Relaxed structures from a DFT study of (di-sec-butylamino)silane adsorbed on α-cristobalite SiO2(101) with 4.9 single silanols per nm²

They can include metastable forms and reference structures, such as a clean host or a free molecule. Learned potentials proposed many of the starting structures, and made any amorphous part.

A slab (C8H37NO64Si33), relaxed in r2SCAN+rVV10 with the first 40 atoms held:
143
Lattice="12.8567 0 0 -2.0524 12.6918 0 0 0 29" pbc="T T F"
H 7.08 2.814 5
H 3.353 5.987 5
H -0.375 9.16 5
H 8.755 12.333 5
H 1.73 0.184 5.474
H 10.859 3.357 5.474
H 7.132 6.53 5.474
H 3.405 9.703 5.474
O 5.86 1.102 6.332
O 2.133 4.275 6.332
O 11.262 7.448 6.332
O 7.535 10.621 6.332
Si 6.589 2.542 6.355
Si 2.862 5.715 6.355
Si -0.866 8.888 6.355
Si 8.264 12.061 6.355
Si 2.254 0.294 6.843
O 9.267 0.518 6.773
Si 11.383 3.467 6.843
O 5.539 3.691 6.773
Si 7.656 6.64 6.843
O 1.812 6.864 6.773
Si 3.929 9.813 6.843
O 10.941 10.037 6.773
O 0 2.816 6.898
O 9.129 5.989 6.898
O 5.402 9.162 6.898
O 1.675 12.335 6.898
Si 5.232 0.017 7.345
O 2.383 1.84 7.29
Si 1.505 3.19 7.345
O 11.512 5.013 7.29
Si 10.634 6.363 7.345
O 7.785 8.186 7.29
Si 6.907 9.536 7.345
O 4.058 11.358 7.29
O 7.806 2.577 7.414
O 4.078 5.75 7.414
O 0.351 8.923 7.414
O 9.48 12.096 7.414
Si 5.375 4.892 7.848
Si 9.104 1.717 7.851
O 10.406 2.674 7.865
O 6.681 5.844 7.865
Si 1.654 8.067 7.85
O 2.954 9.024 7.862
Si 10.78 11.238 7.853
O -0.775 12.193 7.863
O 5.273 0.668 8.817
O 1.5 3.819 8.834
O 10.656 6.973 8.839
O 6.936 10.179 8.824
O 8.903 1.124 9.34
O 5.143 4.322 9.339
O 1.49 7.506 9.354
O 10.594 10.66 9.351
Si 4.583 0.413 10.245
O 5.537 8.475 10.24
O 1.734 11.697 10.192
O 0.032 2.204 10.299
Si 0.846 3.606 10.294
O 9.195 5.358 10.324
Si 10.013 6.755 10.3
Si 6.28 9.913 10.268
O 3.564 1.617 10.575
O -0.134 4.838 10.646
O 9.01 7.985 10.611
O 5.231 11.093 10.611
Si 9.376 1.328 10.875
Si 5.652 4.495 10.864
Si 1.977 7.741 10.882
Si 11.076 10.888 10.881
O 7.118 3.847 11.026
O 10.842 0.705 11.117
O 3.443 7.121 11.14
O -0.308 10.274 11.126
O 9.488 2.892 11.249
O 2.099 9.312 11.245
O -1.664 12.457 11.237
O 5.797 6.051 11.28
Si 1.235 10.669 11.347
O 5.731 0.403 11.386
Si 12.376 1.119 11.394
O 2.024 3.587 11.402
Si 8.642 4.263 11.38
O 11.171 6.778 11.425
Si 4.998 7.45 11.382
O 7.439 9.958 11.397
Si 3.341 2.719 11.743
Si 5 12.232 11.74
O 8.318 0.541 11.82
O 4.608 3.721 11.827
Si -0.326 5.971 11.799
O 0.917 6.999 11.836
Si 8.77 9.107 11.752
O 10.031 10.114 11.845
O 8.829 4.921 12.85
O 5.241 8.137 12.843
O 1.455 11.391 12.798
O 12.516 1.73 12.893
H 3.239 1.014 13.186
H 0.549 1.937 13.204
O 3.057 1.962 13.156
H 6.155 8.112 13.162
O 8.422 8.389 13.176
H 2.355 11.34 13.15
O 4.663 11.529 13.173
O -0.407 5.34 13.282
H 5.011 10.641 13.317
H 6.97 2.382 13.435
H 8.896 7.576 13.38
H 11.781 4.673 13.465
H 8.642 4.384 13.656
H 9.715 1.851 13.767
H 6.35 3.962 13.94
C 6.464 2.92 14.242
H 5.461 2.505 14.347
H 7.577 5.96 14.697
H 11.037 3.644 14.782
Si 9.994 2.613 14.998
H 7.984 0.806 15.235
H 5.537 0.515 15.335
N 8.564 3.524 15.405
C 7.258 2.819 15.536
C 7.609 5.803 15.775
H 9.659 5.208 15.892
C 7.426 1.368 15.995
H 10.518 1.66 16.01
H 6.616 5.484 16.099
C 8.684 4.789 16.173
C 6.103 0.657 16.256
H 6.695 3.333 16.323
H 7.815 6.762 16.254
H 4.222 12.363 16.689
H 8.031 1.36 16.907
H 5.481 1.227 16.951
C 8.686 4.606 17.696
H 9.773 2.735 17.923
H 10.802 4.165 17.887
H 7.731 4.17 18.009
H 8.716 5.606 18.141
C 9.841 3.777 18.235
H 9.855 3.791 19.326

A slab (C8H37NO64Si33), relaxed in r2SCAN+rVV10 with the first 40 atoms held:
143
Lattice="12.8567 0 0 -2.0524 12.6918 0 0 0 29" pbc="T T F"
H 7.08 2.814 5
H 3.353 5.987 5
H -0.375 9.16 5
H 8.755 12.333 5
H 1.73 0.184 5.474
H 10.859 3.357 5.474
H 7.132 6.53 5.474
H 3.405 9.703 5.474
O 5.86 1.102 6.332
O 2.133 4.275 6.332
O 11.262 7.448 6.332
O 7.535 10.621 6.332
Si 6.589 2.542 6.355
Si 2.862 5.715 6.355
Si -0.866 8.888 6.355
Si 8.264 12.061 6.355
Si 2.254 0.294 6.843
O 9.267 0.518 6.773
Si 11.383 3.467 6.843
O 5.539 3.691 6.773
Si 7.656 6.64 6.843
O 1.812 6.864 6.773
Si 3.929 9.813 6.843
O 10.941 10.037 6.773
O 0 2.816 6.898
O 9.129 5.989 6.898
O 5.402 9.162 6.898
O 1.675 12.335 6.898
Si 5.232 0.017 7.345
O 2.383 1.84 7.29
Si 1.505 3.19 7.345
O 11.512 5.013 7.29
Si 10.634 6.363 7.345
O 7.785 8.186 7.29
Si 6.907 9.536 7.345
O 4.058 11.358 7.29
O 7.806 2.577 7.414
O 4.078 5.75 7.414
O 0.351 8.923 7.414
O 9.48 12.096 7.414
Si 9.105 1.72 7.852
O 10.408 2.675 7.864
Si 5.378 4.891 7.853
O 6.679 5.848 7.863
Si 1.649 8.063 7.851
O 2.952 9.019 7.864
Si 10.782 11.239 7.854
O -0.775 12.197 7.863
O 5.239 0.677 8.813
O 1.53 3.843 8.818
O 10.648 7.011 8.822
O 6.906 10.163 8.832
O 5.197 4.302 9.347
O 1.445 7.473 9.341
O 8.921 1.154 9.356
O 10.615 10.672 9.358
O 0.063 2.194 10.231
O 9.164 5.382 10.245
Si 4.581 0.447 10.262
Si 0.847 3.612 10.254
Si 9.966 6.79 10.261
O 5.45 8.568 10.335
Si 6.245 9.977 10.292
O 1.757 11.714 10.263
O 3.552 1.65 10.595
O -0.174 4.82 10.577
O 8.963 8.009 10.595
O 5.25 11.212 10.592
Si 9.393 1.392 10.887
Si 5.659 4.541 10.882
Si 1.925 7.691 10.873
Si 11.083 10.898 10.895
O 3.387 7.059 11.112
O 10.863 0.783 11.152
O 9.517 2.962 11.243
O 7.126 3.93 11.163
O 5.778 6.111 11.219
O 2.057 9.261 11.216
O -0.302 10.305 11.176
O -1.673 12.468 11.26
O 5.759 0.506 11.362
Si 12.413 1.157 11.374
O 2 3.635 11.389
Si 8.67 4.329 11.38
O 11.126 6.797 11.391
Si 4.919 7.468 11.408
O 7.431 10.01 11.396
Si 1.257 10.65 11.387
Si 3.325 2.775 11.738
Si -0.407 5.933 11.733
Si 8.743 9.132 11.746
O 4.598 3.767 11.833
O 0.862 6.929 11.831
O 10.025 10.115 11.835
Si 5.016 12.32 11.755
O 8.345 0.629 11.856
O -0.205 1.848 12.835
O 8.91 5 12.849
O 5.05 8.031 12.921
O 1.543 11.283 12.862
O -0.757 5.189 13.142
H 2.469 11.227 13.146
O 4.702 11.546 13.129
H 0.707 1.812 13.157
O 2.965 2.067 13.162
H 9.828 4.991 13.155
H 5.925 8.308 13.217
O 8.42 8.416 13.172
H -0.391 4.307 13.276
H 8.708 7.503 13.286
H 3.426 1.252 13.39
H 8.588 12.354 13.538
H 6.61 1.905 13.933
H 4.878 11.941 14.039
H 9.283 10.971 14.383
H 6.79 10.978 14.524
C 8.727 11.899 14.521
H 8.758 0.863 14.573
H 4.761 0.822 15.084
H 9.347 12.572 15.115
Si 6.146 1.338 15.22
H 4.338 10.145 15.212
C 7.38 11.626 15.179
C 8.645 0.223 15.457
H 2.912 11.071 15.64
N 5.125 12.659 15.562
C 3.817 10.608 16.052
H 7.535 11.077 16.113
H 6.137 2.412 16.247
H 10.258 1.195 16.526
H 2.906 8.716 16.558
C 4.714 11.704 16.635
C 9.2 0.969 16.668
H 8.678 1.913 16.833
H 5.63 11.221 16.985
C 3.429 9.532 17.058
H 4.316 9.11 17.539
H 5.139 0.111 17.574
H 9.108 0.363 17.572
H 2.773 9.914 17.84
C 4.072 12.403 17.832
H 6.744 0.533 18.189
H 3.932 11.704 18.657

A slab (C8H37NO64Si33), relaxed in r2SCAN+rVV10 with the first 40 atoms held:
143
Lattice="12.8567 0 0 -2.0524 12.6918 0 0 0 29" pbc="T T F"
H 7.08 2.814 5
H 3.353 5.987 5
H -0.375 9.16 5
H 8.755 12.333 5
H 1.73 0.184 5.474
H 10.859 3.357 5.474
H 7.132 6.53 5.474
H 3.405 9.703 5.474
O 5.86 1.102 6.332
O 2.133 4.275 6.332
O 11.262 7.448 6.332
O 7.535 10.621 6.332
Si 6.589 2.542 6.355
Si 2.862 5.715 6.355
Si -0.866 8.888 6.355
Si 8.264 12.061 6.355
Si 2.254 0.294 6.843
O 9.267 0.518 6.773
Si 11.383 3.467 6.843
O 5.539 3.691 6.773
Si 7.656 6.64 6.843
O 1.812 6.864 6.773
Si 3.929 9.813 6.843
O 10.941 10.037 6.773
O 0 2.816 6.898
O 9.129 5.989 6.898
O 5.402 9.162 6.898
O 1.675 12.335 6.898
Si 5.232 0.017 7.345
O 2.383 1.84 7.29
Si 1.505 3.19 7.345
O 11.512 5.013 7.29
Si 10.634 6.363 7.345
O 7.785 8.186 7.29
Si 6.907 9.536 7.345
O 4.058 11.358 7.29
O 7.806 2.577 7.414
O 4.078 5.75 7.414
O 0.351 8.923 7.414
O 9.48 12.096 7.414
Si 9.101 1.719 7.846
O 10.409 2.668 7.866
Si 5.38 4.893 7.851
O 6.68 5.851 7.862
Si 1.651 8.064 7.854
O 2.953 9.02 7.864
Si 10.779 11.239 7.859
O -0.773 12.191 7.864
O 5.246 0.654 8.826
O 1.532 3.792 8.842
O 10.667 7.003 8.824
O 6.939 10.18 8.822
O 8.846 1.143 9.33
O 5.208 4.325 9.351
O 1.46 7.489 9.352
O 10.585 10.697 9.372
O 9.233 5.309 10.227
O 5.458 8.513 10.207
O 1.717 11.693 10.236
Si 4.569 0.412 10.267
O 0.077 2.149 10.303
Si 0.884 3.554 10.299
Si 10 6.735 10.262
Si 6.254 9.922 10.252
O 3.57 1.629 10.614
O -0.128 4.778 10.609
O 8.966 7.931 10.594
O 5.234 11.125 10.588
Si 9.357 1.326 10.852
Si 5.682 4.55 10.884
Si 1.928 7.702 10.89
Si 11.034 10.879 10.92
O 10.821 0.671 10.996
O 7.15 3.937 11.145
O 3.404 7.102 11.14
O -0.344 10.281 11.161
O 9.508 2.883 11.253
O 5.8 6.119 11.253
O 2.032 9.27 11.259
O 5.728 0.403 11.394
Si 12.325 1.117 11.395
O 2.036 3.574 11.432
Si 8.706 4.278 11.371
O 11.156 6.757 11.393
Si 4.951 7.485 11.361
O 7.407 9.918 11.388
Si 1.207 10.652 11.376
O -1.741 12.426 11.381
Si 8.725 9.049 11.741
Si 4.999 12.239 11.74
O 8.314 0.554 11.82
Si 3.388 2.746 11.783
O 4.62 3.792 11.825
Si -0.374 5.898 11.751
O 0.882 6.914 11.841
O 9.994 10.047 11.845
O 12.42 1.884 12.817
O 8.958 4.967 12.829
O 5.183 8.194 12.814
O 1.436 11.334 12.84
H 9.872 4.935 13.147
O 3.279 2.047 13.236
O -0.719 5.169 13.167
H 6.085 8.136 13.16
O 8.375 8.309 13.152
H 2.35 11.355 13.157
O 4.686 11.507 13.161
H 3.172 1.091 13.268
H -0.36 4.282 13.299
H 8.705 7.41 13.268
H 5.002 10.603 13.272
H 8.227 12.06 13.516
H 12.183 1.431 13.662
H 9.605 1.633 14.151
H 10.433 11.665 14.217
H 1.319 0.83 14.36
Si 10.089 0.315 14.638
H -0.105 11.931 14.801
C 1.256 0.029 15.096
H 0.358 2.796 15.214
H 11.514 3.305 15.228
H 9.365 9.641 15.164
C 10.647 12.153 15.176
N 11.681 0.541 15.304
H 6.992 12.47 15.551
C 12.322 2.883 15.834
H 1.595 0.424 16.056
C 9.355 10.157 16.126
H -1.384 10.476 16.209
H 8.41 10.701 16.193
C 10.559 11.076 16.263
C 11.899 1.527 16.397
H -0.321 3.588 16.64
H 9.801 1.941 16.716
H 9.345 9.4 16.913
H -0.142 1.143 17.016
H 10.573 11.559 17.246
C 10.685 1.696 17.317
H 8.171 12.287 17.642
H 10.863 2.58 17.936
C 10.403 0.503 18.217
H 9.523 0.68 18.837
H 11.249 0.314 18.883

A slab (C8H37NO64Si33), relaxed in r2SCAN+rVV10 with the first 40 atoms held:
143
Lattice="12.8567 0 0 -2.0524 12.6918 0 0 0 29" pbc="T T F"
H 7.08 2.814 5
H 3.353 5.987 5
H -0.375 9.16 5
H 8.755 12.333 5
H 1.73 0.184 5.474
H 10.859 3.357 5.474
H 7.132 6.53 5.474
H 3.405 9.703 5.474
O 5.86 1.102 6.332
O 2.133 4.275 6.332
O 11.262 7.448 6.332
O 7.535 10.621 6.332
Si 6.589 2.542 6.355
Si 2.862 5.715 6.355
Si -0.866 8.888 6.355
Si 8.264 12.061 6.355
Si 2.254 0.294 6.843
O 9.267 0.518 6.773
Si 11.383 3.467 6.843
O 5.539 3.691 6.773
Si 7.656 6.64 6.843
O 1.812 6.864 6.773
Si 3.929 9.813 6.843
O 10.941 10.037 6.773
O 0 2.816 6.898
O 9.129 5.989 6.898
O 5.402 9.162 6.898
O 1.675 12.335 6.898
Si 5.232 0.017 7.345
O 2.383 1.84 7.29
Si 1.505 3.19 7.345
O 11.512 5.013 7.29
Si 10.634 6.363 7.345
O 7.785 8.186 7.29
Si 6.907 9.536 7.345
O 4.058 11.358 7.29
O 7.806 2.577 7.414
O 4.078 5.75 7.414
O 0.351 8.923 7.414
O 9.48 12.096 7.414
Si 9.105 1.718 7.853
O 10.407 2.674 7.864
Si 5.378 4.891 7.853
O 6.679 5.848 7.864
Si 1.652 8.067 7.852
O 2.953 9.022 7.863
Si 10.779 11.237 7.852
O -0.776 12.194 7.863
O 5.258 0.666 8.818
O 1.507 3.822 8.831
O 10.645 7 8.826
O 6.921 10.191 8.819
O 8.912 1.139 9.349
O 10.591 10.649 9.345
O 5.189 4.315 9.35
O 1.473 7.505 9.357
Si 4.566 0.427 10.249
O 5.466 8.524 10.216
O 1.721 11.706 10.213
O 0.03 2.197 10.276
Si 0.833 3.603 10.279
O 9.177 5.354 10.259
Si 9.966 6.768 10.267
Si 6.243 9.947 10.258
O 3.552 1.642 10.568
O -0.159 4.833 10.612
O 8.954 7.984 10.592
O 5.22 11.147 10.603
Si 9.376 1.352 10.888
Si 5.652 4.53 10.889
Si 1.939 7.732 10.892
Si 11.055 10.877 10.88
O 10.841 0.735 11.146
O -0.329 10.273 11.143
O 7.12 3.921 11.154
O 3.406 7.122 11.165
O -1.683 12.447 11.226
O 9.495 2.92 11.252
O 5.77 6.099 11.25
O 2.053 9.299 11.267
O 5.715 0.441 11.387
Si 12.385 1.124 11.392
O 1.998 3.611 11.405
Si 8.668 4.298 11.389
O 11.126 6.798 11.394
Si 4.962 7.489 11.364
O 7.403 9.969 11.385
Si 1.214 10.675 11.365
Si 3.324 2.745 11.734
Si 8.725 9.107 11.739
Si 4.987 12.275 11.747
O 8.312 0.576 11.83
O 4.586 3.753 11.828
Si -0.396 5.961 11.753
O 0.88 6.951 11.833
O 10 10.098 11.829
O 5.222 8.183 12.814
O 1.442 11.392 12.813
O -0.257 1.747 12.876
O 8.898 4.963 12.858
O 3.009 1.99 13.143
H 6.135 8.147 13.137
H 3.336 1.088 13.248
H 0.65 1.754 13.209
H 9.793 4.889 13.216
O -0.751 5.287 13.189
O 8.358 8.393 13.157
H 2.349 11.357 13.153
O 4.615 11.578 13.17
H 8.8 7.568 13.379
H 5.057 10.762 13.426
H -0.116 4.687 13.591
H 2.168 5.548 13.973
H 0.797 8.922 14.154
H 4.593 6.274 14.39
H 2.944 7.678 14.387
H 4.75 3.754 14.541
H 2.554 3.983 14.704
H 0.482 7.257 14.668
H 2.878 10.047 14.793
H 6.296 4.519 14.875
C 2.216 4.998 14.918
C 0.941 8.2 14.963
C 5.271 4.411 15.238
H 5.101 8.91 15.223
H 1.212 4.945 15.349
C 2.426 8.026 15.288
C 4.595 5.771 15.362
C 3.033 9.388 15.654
H 0.406 8.581 15.838
C 3.161 5.699 15.901
H 5.17 6.407 16.041
C 4.506 9.358 16.022
H 5.314 3.906 16.206
H 4.883 10.365 16.211
N 2.66 7.014 16.329
H 2.455 9.827 16.473
H 3.2 5.082 16.81
H 4.672 8.762 16.921
H 0.573 6.382 17.941
Si 1.894 7.078 17.866
H 1.668 8.492 18.251
H 2.78 6.418 18.859

The free adsorbate (C8H21NSi), relaxed in r2SCAN+rVV10:
31
C8H21NSi
Si 1.902 -0.477 -1.283
H 2.858 0.604 -1.628
H 2.635 -1.46 -0.43
H 1.505 -1.215 -2.511
C 1.724 0.53 2.247
C 0.598 1.382 1.681
C 0.665 1.539 0.156
C -0.335 2.581 -0.34
N 0.534 0.262 -0.559
C -0.773 -0.41 -0.491
C -1.507 -0.342 -1.83
C -0.631 -1.847 0.021
C -1.958 -2.561 0.245
H 2.699 0.96 2.003
H 1.7 -0.48 1.838
H 1.658 0.454 3.334
H -0.373 0.959 1.961
H 0.629 2.381 2.127
H 1.669 1.912 -0.08
H -0.158 3.54 0.151
H -1.364 2.287 -0.122
H -0.242 2.722 -1.417
H -1.375 0.129 0.248
H -0.979 -0.928 -2.587
H -1.562 0.688 -2.18
H -2.524 -0.73 -1.75
H -0.066 -1.816 0.958
H -0.023 -2.422 -0.688
H -2.489 -2.735 -0.691
H -2.611 -1.975 0.896
H -1.803 -3.531 0.719
